Relaxed structures from a DFT study of F on O's site in a stack of monoclinic HfO2(010) between W(110) electrodes with 5.6 more O per nm²

They can include metastable forms and reference structures, such as a clean host or a free molecule. Learned potentials proposed many of the starting structures, and made any amorphous part.

A periodic cell (FHf56O123W75), relaxed in r2SCAN:
255
Lattice="10.59 0 0 -1.6816 10.0883 0 -0.566 0.2273 30.3975" pbc="T T T"
W 2.516 0.902 0.044
W 5.689 6.891 0.002
W 10.466 0.085 0.119
W 2.669 3.525 0.065
W 0.267 5.514 0.086
W 3.066 8.84 0.071
W 6.399 0.476 2.139
W 4.453 7.882 2.145
W 9.105 1.148 2.217
W 3.962 2.492 2.228
W 6.657 3.162 2.166
W 9.358 3.829 2.211
W 1.457 4.501 2.245
W 4.191 5.186 2.191
W 6.891 5.853 2.173
W -1.003 6.535 2.205
W 1.697 7.185 2.249
W 7.161 8.545 2.186
W -0.719 9.219 2.249
W 1.995 9.879 2.2
W 1.218 1.828 2.259
W 5.167 1.483 4.392
W 7.869 2.149 4.434
W 2.705 3.497 4.435
W 5.428 4.167 4.416
W 8.138 4.846 4.448
W 2.968 6.187 4.413
W 5.673 6.855 4.42
W 8.385 7.529 4.449
W 3.226 8.886 4.414
W 5.927 9.544 4.426
W 10.317 0.133 4.462
W 2.43 0.806 4.45
W -0.025 2.831 4.455
W 0.241 5.51 4.492
W 0.497 8.202 4.454
W 3.914 2.475 6.617
W 4.185 5.153 6.635
W 2.033 9.886 6.624
W 6.384 0.452 6.676
W 9.104 1.146 6.702
W 1.209 1.814 6.658
W 6.646 3.17 6.65
W 9.35 3.834 6.739
W 1.457 4.493 6.669
W 6.912 5.843 6.66
W 1.755 7.201 6.675
W 4.439 7.852 6.664
W 7.152 8.541 6.687
W -0.745 9.193 6.714
W -0.999 6.507 6.76
W 2.421 0.768 8.819
W 5.145 1.544 8.816
W 5.33 4.174 8.776
W 2.92 6.068 8.841
W 5.597 6.895 8.782
W 0.623 8.25 8.751
W 5.864 9.595 8.825
W 10.327 0.152 8.883
W 7.769 2.129 8.9
W 2.673 3.378 8.894
W 0.378 5.499 8.945
W 0 2.846 8.96
W 8.048 4.807 8.982
W 8.219 7.5 9.017
W 3.178 8.837 8.985
O -0.461 7.16 10.121
O 4.905 8.323 10.201
O -0.754 4.494 10.313
O 4.718 5.713 10.446
O 8.187 8.945 10.531
O 7.82 0.749 10.616
O 7.805 3.386 10.626
O -0.261 1.522 10.653
O 1.835 5.868 10.683
O 7.693 6.227 10.72
O 5.093 0.874 10.753
O 2.081 8.491 10.782
O 2.412 0.647 10.855
O 3.081 3.333 10.92
Hf 6.532 2.079 11.574
Hf 1.451 2.222 11.613
Hf 5.967 7.148 11.653
Hf 0.731 7.247 11.793
Hf 9.337 0.116 12.009
Hf 8.434 4.821 12.044
Hf 3.199 4.986 12.036
Hf 2.237 10.099 12.141
O 6.684 3.88 12.729
O 6.032 8.921 12.656
O 1.456 3.953 12.758
O 0.647 8.905 12.903
O -0.691 6.258 12.998
O 4.634 6.336 13.028
O 0.132 1.3 13.144
O 5.387 1.283 13.214
O 8.015 1.349 13.182
O 7.243 6.289 13.226
O 1.984 6.358 13.25
O 2.732 1.357 13.283
O 9.391 3.845 13.538
O 3.322 8.884 13.483
O 8.535 8.944 13.515
O 4.066 3.91 13.581
Hf 0.523 4.929 14.232
Hf 5.808 4.934 14.227
Hf 4.99 9.953 14.15
Hf -0.361 10.01 14.255
Hf 8.518 7.23 14.633
Hf 4.06 2.176 14.698
Hf 9.349 2.164 14.653
Hf 3.244 7.231 14.688
O 0.502 3.201 15.345
O -0.357 8.25 15.344
O 5.004 8.254 15.317
O 5.799 3.222 15.353
O 7.933 0.744 15.699
O 1.784 5.809 15.724
O 7.081 5.819 15.729
O -0.032 0.777 15.779
O 2.62 0.759 15.753
O 5.289 0.755 15.8
O -0.87 5.812 15.754
O 4.435 5.826 15.767
O 2.303 8.261 16.148
O 3.141 3.201 16.193
O 8.44 3.191 16.158
O 7.633 8.254 16.179
Hf 1.406 2.143 16.841
Hf 6.686 2.155 16.828
Hf 0.558 7.194 16.823
Hf 5.876 7.187 16.832
Hf 8.444 4.936 17.242
Hf 7.536 10.039 17.166
Hf 3.15 4.95 17.256
Hf 2.31 9.995 17.259
O 1.411 3.876 17.925
O 6.7 3.895 17.914
O 0.537 8.932 17.936
O 5.904 8.927 17.942
O 0.113 1.157 18.301
O 5.419 1.284 18.306
O -0.729 6.32 18.297
O 4.583 6.327 18.285
O 2.772 1.287 18.391
O 8.061 1.287 18.364
O 1.928 6.327 18.359
O 7.234 6.328 18.395
O 9.348 3.87 18.739
O 3.22 8.93 18.739
F 8.47 8.866 18.741
O 4.057 3.893 18.753
Hf 0.507 4.909 19.409
Hf 5.787 4.923 19.422
Hf 4.952 9.977 19.429
Hf -0.273 10.004 19.474
Hf 3.204 7.198 19.848
Hf 9.341 2.145 19.869
Hf 4.064 2.16 19.864
Hf 8.504 7.066 19.924
O 0.498 3.159 20.483
O 5.795 3.194 20.523
O -0.391 8.227 20.489
O 4.941 8.245 20.519
O 2.643 0.74 20.879
O 7.927 0.74 20.889
O 1.771 5.806 20.851
O 4.432 5.809 20.95
O 7.08 5.782 20.898
O -0.016 0.726 20.973
O 5.279 0.757 20.979
O -0.867 5.763 20.966
O 3.117 3.191 21.308
O 8.431 3.18 21.333
O 7.599 8.24 21.311
O 2.278 8.257 21.313
Hf 1.402 2.125 22.037
Hf 6.705 2.12 22.037
Hf 0.574 7.179 22.011
Hf 5.864 7.2 22.023
Hf 3.149 4.931 22.415
Hf 8.442 4.905 22.487
Hf 2.336 9.97 22.47
Hf 7.603 9.96 22.486
O 1.404 3.873 23.053
O 6.715 3.855 23.117
O 0.573 8.91 23.125
O 5.87 8.919 23.132
O 0.118 1.226 23.532
O 2.776 1.279 23.475
O 5.427 1.258 23.514
O -0.72 6.323 23.463
O 1.945 6.333 23.471
O 4.59 6.332 23.468
O 7.235 6.323 23.547
O 8.063 1.255 23.564
O 9.344 3.837 23.89
O 4.069 3.888 23.852
O 3.24 8.903 23.921
O 8.484 8.892 23.978
Hf 0.501 4.916 24.553
Hf 5.807 4.949 24.578
Hf -0.356 9.902 24.606
Hf 4.939 9.943 24.668
Hf 3.975 2.181 25.016
Hf 3.256 7.155 25.037
Hf 9.273 2.134 25.101
Hf 8.515 7.167 25.127
O 0.396 3.197 25.635
O 5.628 3.299 25.742
O 4.946 8.225 25.782
O -0.386 8.254 25.825
O 2.551 0.762 25.94
O 1.853 5.763 25.921
O 7.14 5.757 26.041
O 7.826 0.756 26.104
O -0.802 5.766 26.062
O 4.493 5.793 26.127
O 5.184 0.878 26.268
O 2.943 3.213 26.355
O 8.197 3.248 26.372
O 2.268 8.307 26.383
O -0.192 0.839 26.48
O 7.507 8.249 26.571
Hf 0.771 7.005 27.149
Hf 5.957 6.982 27.22
Hf 1.209 2.332 27.306
Hf 6.558 2.341 27.263
Hf 2.035 9.999 27.445
Hf 3.49 4.704 27.703
Hf 8.835 4.769 27.714
Hf 7.35 9.94 27.689
O -0.529 3.163 28.281
O 2.312 1.042 28.437
O 2.429 6.349 28.392
O 4.799 3.042 28.532
O 1.904 3.795 28.495
O -0.244 5.93 28.482
O 7.486 1.057 28.635
O 7.648 6.342 28.639
O 1.005 8.566 28.593
O 7.288 3.712 28.706
O 5.057 5.778 28.688
O 5.751 8.471 28.655
O -1.81 9.008 29.018
O 3.377 10.25 29.023
W -0.531 2.984 30.278
W -0.094 8.473 30.336
W 5.448 9.802 30.279
W 4.607 1.775 30.354
W 7.442 2.352 30.384
W 4.833 4.392 30.356
W 7.586 5.041 30.379
W 2.387 6.423 30.39
W 7.866 7.668 30.371

A periodic cell (FHf56O123W75), relaxed in HSE06:
255
Lattice="10.59 0 0 -1.6816 10.0883 0 -0.566 0.2273 30.3975" pbc="T T T"
W 8.024 2.133 -0.002
W 2.949 6.191 -0.002
W 5.691 6.898 0.014
W 10.474 0.088 0.133
W 2.525 0.914 0.051
W 2.677 3.524 0.077
W 0.273 5.526 0.101
W 3.057 8.849 0.08
W 6.401 0.486 2.144
W 4.458 7.888 2.147
W 9.108 1.154 2.219
W 3.967 2.5 2.238
W 6.662 3.17 2.173
W 9.362 3.838 2.22
W 1.459 4.507 2.248
W 4.193 5.194 2.197
W 6.895 5.862 2.179
W -0.998 6.542 2.21
W 7.167 8.553 2.19
W 2 9.882 2.205
W 1.222 1.832 2.267
W 1.703 7.192 2.257
W -0.714 9.227 2.258
W 5.171 1.491 4.394
W 7.872 2.158 4.437
W 2.71 3.504 4.437
W 5.434 4.177 4.421
W 8.144 4.856 4.449
W 2.972 6.195 4.414
W 5.679 6.865 4.421
W 8.387 7.536 4.45
W 3.229 8.896 4.419
W 5.93 9.552 4.43
W 10.323 0.139 4.465
W 2.432 0.815 4.455
W -0.021 2.839 4.454
W 0.248 5.519 4.497
W 0.502 8.207 4.457
W 1.216 1.819 6.65
W 3.921 2.488 6.616
W 6.652 3.182 6.642
W 4.19 5.163 6.635
W 2.04 9.891 6.631
W 6.386 0.459 6.679
W 9.117 1.151 6.698
W 9.359 3.839 6.734
W 1.46 4.499 6.667
W 6.916 5.853 6.661
W 1.764 7.215 6.689
W 4.432 7.863 6.668
W 7.157 8.551 6.683
W -0.741 9.197 6.717
W -0.994 6.514 6.759
W 2.425 0.787 8.798
W 5.155 1.573 8.797
W 5.331 4.195 8.78
W 2.922 6.087 8.835
W 5.579 6.916 8.758
W 0.65 8.252 8.764
W 5.883 9.596 8.799
W 10.341 0.154 8.878
W 7.775 2.135 8.881
W 2.676 3.394 8.882
W 0.002 2.853 8.95
W 8.055 4.808 8.982
W 0.395 5.499 8.95
W 8.236 7.501 9.011
W 3.178 8.939 9.065
O -0.465 7.146 10.092
O 4.946 8.322 10.188
O -0.767 4.479 10.286
O 4.706 5.738 10.396
O 8.197 8.945 10.517
O 5.149 0.621 10.641
O 7.842 0.761 10.587
O -0.247 1.511 10.634
O 7.789 3.376 10.598
O 1.809 5.87 10.673
O 7.711 6.214 10.702
O 2.438 0.673 10.844
O 2.01 8.468 10.766
O 3.059 3.342 10.912
Hf 6.49 2.054 11.487
Hf 1.449 2.222 11.599
Hf 5.977 7.142 11.635
Hf 0.698 7.23 11.791
Hf 9.331 0.112 11.994
Hf 8.415 4.792 12.031
Hf 3.176 4.985 12.021
Hf 2.21 10.074 12.122
O 6.037 8.905 12.644
O 6.668 3.853 12.694
O 1.451 3.949 12.756
O 0.643 8.891 12.905
O -0.706 6.237 12.999
O 4.633 6.322 12.995
O 0.123 1.288 13.134
O 5.359 1.273 13.131
O 8.01 1.319 13.179
O 7.238 6.262 13.207
O 1.972 6.353 13.239
O 2.72 1.335 13.28
O 9.384 3.831 13.527
O 3.322 8.875 13.463
O 8.538 8.931 13.5
O 4.057 3.909 13.565
Hf 4.978 9.949 14.127
Hf 0.51 4.916 14.232
Hf 5.8 4.916 14.202
Hf -0.375 10.001 14.252
Hf 9.336 2.152 14.643
Hf 8.51 7.221 14.624
Hf 4.047 2.175 14.677
Hf 3.236 7.23 14.676
O 0.483 3.194 15.345
O 5.787 3.212 15.333
O -0.376 8.243 15.348
O 4.99 8.255 15.303
O 7.919 0.743 15.696
O 1.775 5.808 15.718
O 7.072 5.818 15.714
O -0.045 0.775 15.773
O 2.607 0.759 15.752
O 5.275 0.759 15.766
O -0.879 5.811 15.751
O 4.428 5.828 15.751
O 8.423 3.185 16.146
O 2.29 8.257 16.135
O 3.128 3.196 16.174
O 7.612 8.251 16.163
Hf 1.399 2.14 16.839
Hf 6.678 2.153 16.817
Hf 0.554 7.191 16.822
Hf 5.871 7.185 16.818
Hf 3.145 4.942 17.247
Hf 8.436 4.926 17.237
Hf 2.302 9.988 17.248
Hf 7.523 10.032 17.16
O 1.418 3.869 17.927
O 6.7 3.888 17.909
O 0.545 8.926 17.94
O 5.903 8.92 17.94
O 0.11 1.144 18.299
O 5.414 1.27 18.291
O -0.73 6.308 18.297
O 4.581 6.315 18.276
O 2.77 1.276 18.39
O 8.054 1.277 18.36
O 1.928 6.316 18.354
O 7.232 6.315 18.388
O 4.062 3.887 18.743
O 9.353 3.863 18.73
O 3.224 8.925 18.73
F 8.474 8.854 18.727
Hf 0.504 4.903 19.41
Hf 5.783 4.919 19.42
Hf 4.946 9.972 19.428
Hf -0.274 10.001 19.477
Hf 3.204 7.198 19.846
Hf 9.338 2.142 19.869
Hf 4.062 2.161 19.862
Hf 8.501 7.064 19.924
O 0.487 3.158 20.491
O 5.786 3.193 20.525
O -0.4 8.225 20.493
O 4.932 8.245 20.523
O 1.769 5.811 20.85
O 2.639 0.746 20.88
O 7.923 0.745 20.89
O 7.077 5.788 20.897
O -0.019 0.731 20.976
O 5.276 0.763 20.978
O -0.87 5.766 20.968
O 4.43 5.813 20.95
O 3.109 3.192 21.305
O 8.422 3.181 21.332
O 7.592 8.239 21.311
O 2.271 8.258 21.309
Hf 1.404 2.128 22.045
Hf 6.707 2.123 22.043
Hf 0.577 7.179 22.016
Hf 5.865 7.202 22.029
Hf 3.149 4.928 22.422
Hf 8.441 4.902 22.493
Hf 2.338 9.967 22.475
Hf 7.604 9.957 22.493
O 1.413 3.872 23.066
O 6.721 3.854 23.128
O 0.584 8.908 23.133
O 5.879 8.918 23.143
O 0.125 1.218 23.541
O 2.78 1.274 23.482
O 5.432 1.251 23.521
O -0.718 6.316 23.468
O 1.949 6.329 23.47
O 4.591 6.328 23.476
O 7.237 6.317 23.55
O 8.068 1.249 23.573
O 9.353 3.835 23.894
O 4.076 3.888 23.86
O 3.249 8.905 23.929
O 8.495 8.892 23.984
Hf 0.498 4.917 24.566
Hf 5.805 4.952 24.59
Hf -0.345 9.9 24.615
Hf 4.945 9.944 24.678
Hf 3.978 2.186 25.032
Hf 3.257 7.162 25.049
Hf 9.277 2.142 25.116
Hf 8.516 7.175 25.141
O 0.395 3.202 25.655
O 5.624 3.307 25.761
O 4.944 8.23 25.796
O -0.388 8.258 25.84
O 2.569 0.753 25.949
O 1.843 5.789 25.919
O 7.131 5.78 26.045
O 7.831 0.767 26.118
O -0.803 5.775 26.075
O 4.492 5.801 26.147
O 5.191 0.892 26.289
O 2.945 3.211 26.377
O 8.202 3.258 26.387
O 2.272 8.316 26.405
O -0.195 0.852 26.501
O 7.503 8.258 26.593
Hf 0.78 7.013 27.169
Hf 5.958 6.989 27.241
Hf 1.208 2.337 27.335
Hf 6.57 2.351 27.278
Hf 2.052 10.008 27.47
Hf 3.504 4.695 27.732
Hf 8.846 4.777 27.739
Hf 7.356 9.95 27.711
O -0.52 3.177 28.302
O 2.318 1.04 28.443
O 2.43 6.341 28.409
O 1.915 3.796 28.511
O -0.241 5.941 28.494
O 7.486 1.061 28.649
O 4.818 3.049 28.567
O 1.041 8.573 28.636
O 7.302 3.716 28.724
O 5.057 5.786 28.713
O 7.644 6.344 28.666
O 5.745 8.467 28.688
O -1.801 9.012 29.046
O 3.412 10.249 29.06
W -0.525 2.987 30.283
W -0.098 8.474 30.349
W 5.428 9.819 30.276
W 4.606 1.771 30.37
W 4.843 4.394 30.373
W 7.594 5.044 30.392
W 7.873 7.68 30.388
